Relaxed crystal structures

ScIr2In (P4/mmm), relaxed in r2SCAN:
{"group": "P4/mmm", "cell": {"a": 4.336, "c": 3.512}, "sites": [["Sc", "1a", 0, 0, 0], ["Ir", "2e", 0, 0.5, 0.5], ["In", "1c", 0.5, 0.5, 0]]}

Ir2In3 (P-3m1), relaxed in r2SCAN:
{"group": "P-3m1", "cell": {"a": 4.509, "c": 5.517}, "sites": [["Ir", "2d", "1/3", "2/3", 0.1497], ["In", "1a", 0, 0, 0], ["In", "2d", "1/3", "2/3", 0.6435]]}

Ir3InGa2 (P4/mmm), relaxed in r2SCAN:
{"group": "P4/mmm", "cell": {"a": 2.988, "c": 9.964}, "sites": [["Ir", "1a", 0, 0, 0], ["Ir", "2g", 0, 0, 0.3059], ["In", "1d", 0.5, 0.5, 0.5], ["Ga", "2h", 0.5, 0.5, 0.1582]]}

Ir3InGa2 (P-3m1), relaxed in r2SCAN:
{"group": "P-3m1", "cell": {"a": 4.34, "c": 5.497}, "sites": [["In", "1a", 0, 0, 0], ["Ga", "2d", "1/3", "2/3", 0.6716], ["Ir", "1b", 0, 0, 0.5], ["Ir", "2d", "1/3", "2/3", 0.2034]]}

Lu2IrIn (P4/mmm), relaxed in r2SCAN:
{"group": "P4/mmm", "cell": {"a": 3.334, "c": 7.864}, "sites": [["Lu", "2g", 0, 0, 0.2114], ["Ir", "1c", 0.5, 0.5, 0], ["In", "1d", 0.5, 0.5, 0.5]]}
